Relaxed crystal structures

Yb8Si11 (Imm2), relaxed in r2SCAN+rVV10:
{"group": "Imm2", "cell": {"a": 4.2, "b": 7.663, "c": 23.772}, "sites": [["Yb", "2a", 0, 0, 0], ["Yb", "2a", 0, 0, 0.2728], ["Yb", "2b", 0, 0.5, 0.0041], ["Yb", "2b", 0, 0.5, 0.2765], ["Yb", "4d", 0, 0.2503, 0.871], ["Yb", "4d", 0, 0.2571, 0.1451], ["Si", "2a", 0, 0, 0.3991], ["Si", "2a", 0, 0, 0.5918], ["Si", "2a", 0, 0, 0.69], ["Si", "2b", 0, 0.5, 0.4016], ["Si", "2b", 0, 0.5, 0.6789], ["Si", "4d", 0, 0.2478, 0.46], ["Si", "4d", 0, 0.2554, 0.7453], ["Si", "4d", 0, 0.2963, 0.5593]]}

YbSi (Cmcm), relaxed in r2SCAN+rVV10:
{"group": "Cmcm", "cell": {"a": 4.316, "b": 10.44, "c": 3.815}, "sites": [["Yb", "4c", 0, 0.1404, 0.25], ["Si", "4c", 0, 0.4278, 0.25]]}

Yb3Si5 (P-62m), relaxed in r2SCAN+rVV10:
{"group": "P-62m", "cell": {"a": 6.567, "c": 4.126}, "sites": [["Yb", "3f", 0.6428, 0, 0], ["Si", "3g", 0.2767, 0, 0.5], ["Si", "2d", "1/3", "2/3", 0.5]]}

Yb2MgSi2 (P4/mbm), relaxed in r2SCAN+rVV10:
{"group": "P4/mbm", "cell": {"a": 7.12, "c": 4.234}, "sites": [["Yb", "4h", 0.1761, 0.6761, 0.5], ["Si", "4g", 0.3826, 0.8826, 0], ["Mg", "2a", 0, 0, 0]]}

BaYb4Si5 (Cmcm), relaxed in r2SCAN+rVV10:
{"group": "Cmcm", "cell": {"a": 4.408, "b": 54.492, "c": 3.87}, "sites": [["Ba", "4c", 0, 0.2256, 0.25], ["Yb", "4c", 0, 0.0264, 0.25], ["Yb", "4c", 0, 0.6212, 0.25], ["Yb", "4c", 0, 0.4314, 0.25], ["Yb", "4c", 0, 0.8362, 0.25], ["Si", "4c", 0, 0.4862, 0.25], ["Si", "4c", 0, 0.0813, 0.25], ["Si", "4c", 0, 0.8911, 0.25], ["Si", "4c", 0, 0.6756, 0.25], ["Si", "4c", 0, 0.2981, 0.25]]}

BaSi (Cmcm), no spin, relaxed in r2SCAN+rVV10:
{"group": "Cmcm", "cell": {"a": 5.041, "b": 11.961, "c": 4.123}, "sites": [["Ba", "4c", 0, 0.1403, 0.25], ["Si", "4c", 0, 0.4421, 0.25]]}

BaYb3Si5 (Cmcm), relaxed in r2SCAN+rVV10:
{"group": "Cmcm", "cell": {"a": 4.314, "b": 47.657, "c": 3.903}, "sites": [["Ba", "4c", 0, 0.777, 0.25], ["Yb", "4c", 0, 0.5304, 0.25], ["Yb", "4c", 0, 0.9216, 0.25], ["Yb", "4c", 0, 0.1455, 0.25], ["Si", "4c", 0, 0.9842, 0.25], ["Si", "4c", 0, 0.5924, 0.25], ["Si", "4c", 0, 0.3791, 0.25], ["Si", "4c", 0, 0.3307, 0.25], ["Si", "4c", 0, 0.6959, 0.25]]}

KYb3Si5 (Cmcm), no spin, relaxed in r2SCAN+rVV10:
{"group": "Cmcm", "cell": {"a": 4.304, "b": 47.936, "c": 3.866}, "sites": [["K", "4c", 0, 0.7757, 0.25], ["Yb", "4c", 0, 0.5304, 0.25], ["Yb", "4c", 0, 0.922, 0.25], ["Yb", "4c", 0, 0.1443, 0.25], ["Si", "4c", 0, 0.9842, 0.25], ["Si", "4c", 0, 0.5923, 0.25], ["Si", "4c", 0, 0.3792, 0.25], ["Si", "4c", 0, 0.3311, 0.25], ["Si", "4c", 0, 0.6949, 0.25]]}

BaYb4Si5 (Cmcm), no spin, relaxed in r2SCAN+rVV10:
{"group": "Cmcm", "cell": {"a": 4.347, "b": 59.075, "c": 3.858}, "sites": [["Ba", "4c", 0, 0.2122, 0.25], ["Yb", "4c", 0, 0.0246, 0.25], ["Yb", "4c", 0, 0.6124, 0.25], ["Yb", "4c", 0, 0.4367, 0.25], ["Yb", "4c", 0, 0.8482, 0.25], ["Si", "4c", 0, 0.4873, 0.25], ["Si", "4c", 0, 0.0754, 0.25], ["Si", "4c", 0, 0.8992, 0.25], ["Si", "4c", 0, 0.6626, 0.25], ["Si", "4c", 0, 0.3135, 0.25]]}

KYb3Si5 (Cmcm), relaxed in r2SCAN+rVV10:
{"group": "Cmcm", "cell": {"a": 4.323, "b": 47.801, "c": 3.877}, "sites": [["K", "4c", 0, 0.7755, 0.25], ["Yb", "4c", 0, 0.5359, 0.25], ["Yb", "4c", 0, 0.3976, 0.25], ["Yb", "4c", 0, 0.1516, 0.25], ["Si", "4c", 0, 0.9875, 0.25], ["Si", "4c", 0, 0.9392, 0.25], ["Si", "4c", 0, 0.0892, 0.25], ["Si", "4c", 0, 0.3357, 0.25], ["Si", "4c", 0, 0.6938, 0.25]]}

K2Yb5Si12 (P-4m2), relaxed in r2SCAN+rVV10:
{"group": "P-4m2", "cell": {"a": 4.051, "c": 23.685}, "sites": [["K", "2g", 0, 0.5, 0.5513], ["Yb", "1a", 0, 0, 0], ["Yb", "2g", 0, 0.5, 0.1442], ["Yb", "2f", 0.5, 0.5, 0.2862], ["Si", "2f", 0.5, 0.5, 0.0479], ["Si", "2g", 0, 0.5, 0.9047], ["Si", "2g", 0, 0.5, 0.8087], ["Si", "2e", 0, 0, 0.2396], ["Si", "2e", 0, 0, 0.3357], ["Si", "2g", 0, 0.5, 0.3864]]}

Rb2Yb5Si12 (P-4m2), relaxed in r2SCAN+rVV10:
{"group": "P-4m2", "cell": {"a": 4.057, "c": 24.263}, "sites": [["Rb", "2g", 0, 0.5, 0.5542], ["Yb", "1a", 0, 0, 0], ["Yb", "2g", 0, 0.5, 0.1406], ["Yb", "2f", 0.5, 0.5, 0.2793], ["Si", "2f", 0.5, 0.5, 0.0468], ["Si", "2g", 0, 0.5, 0.907], ["Si", "2g", 0, 0.5, 0.8134], ["Si", "2e", 0, 0, 0.2337], ["Si", "2e", 0, 0, 0.3275], ["Si", "2g", 0, 0.5, 0.3765]]}

Rb2Yb5Si12 (P-4m2), no spin, relaxed in r2SCAN+rVV10:
{"group": "P-4m2", "cell": {"a": 4.007, "c": 27.476}, "sites": [["Rb", "2g", 0, 0.5, 0.5929], ["Yb", "1a", 0, 0, 0], ["Yb", "2g", 0, 0.5, 0.1254], ["Yb", "2f", 0.5, 0.5, 0.2484], ["Si", "2f", 0.5, 0.5, 0.0413], ["Si", "2g", 0, 0.5, 0.9168], ["Si", "2g", 0, 0.5, 0.834], ["Si", "2e", 0, 0, 0.2088], ["Si", "2e", 0, 0, 0.292], ["Si", "2g", 0, 0.5, 0.336]]}

YbSi2 (I41/amd), relaxed in r2SCAN+rVV10:
{"group": "I4_1/amd", "origin": 1, "cell": {"a": 4.05, "c": 13.543}, "sites": [["Yb", "4a", 0, 0, 0], ["Si", "8e", 0, 0, 0.4162]]}

Rb2Yb5Si12 (P-4m2), relaxed in r2SCAN+rVV10:
{"group": "P-4m2", "cell": {"a": 4.007, "c": 27.471}, "sites": [["Rb", "2g", 0, 0.5, 0.407], ["Yb", "1a", 0, 0, 0], ["Yb", "2f", 0.5, 0.5, 0.2485], ["Yb", "2g", 0, 0.5, 0.8746], ["Si", "2e", 0, 0, 0.2088], ["Si", "2e", 0, 0, 0.2921], ["Si", "2f", 0.5, 0.5, 0.0413], ["Si", "2g", 0, 0.5, 0.0832], ["Si", "2g", 0, 0.5, 0.166], ["Si", "2g", 0, 0.5, 0.664]]}

Rb2Yb5Si12 (Immm), relaxed in r2SCAN+rVV10:
{"group": "Immm", "cell": {"a": 4.096, "b": 4.007, "c": 48.642}, "sites": [["Rb", "4j", 0.5, 0, 0.2229], ["Yb", "2a", 0, 0, 0], ["Yb", "4j", 0.5, 0, 0.4297], ["Yb", "4i", 0, 0, 0.3602], ["Si", "4i", 0, 0, 0.4766], ["Si", "4j", 0.5, 0, 0.0469], ["Si", "4j", 0.5, 0, 0.0937], ["Si", "4i", 0, 0, 0.1167], ["Si", "4i", 0, 0, 0.1636], ["Si", "4j", 0.5, 0, 0.3116]]}
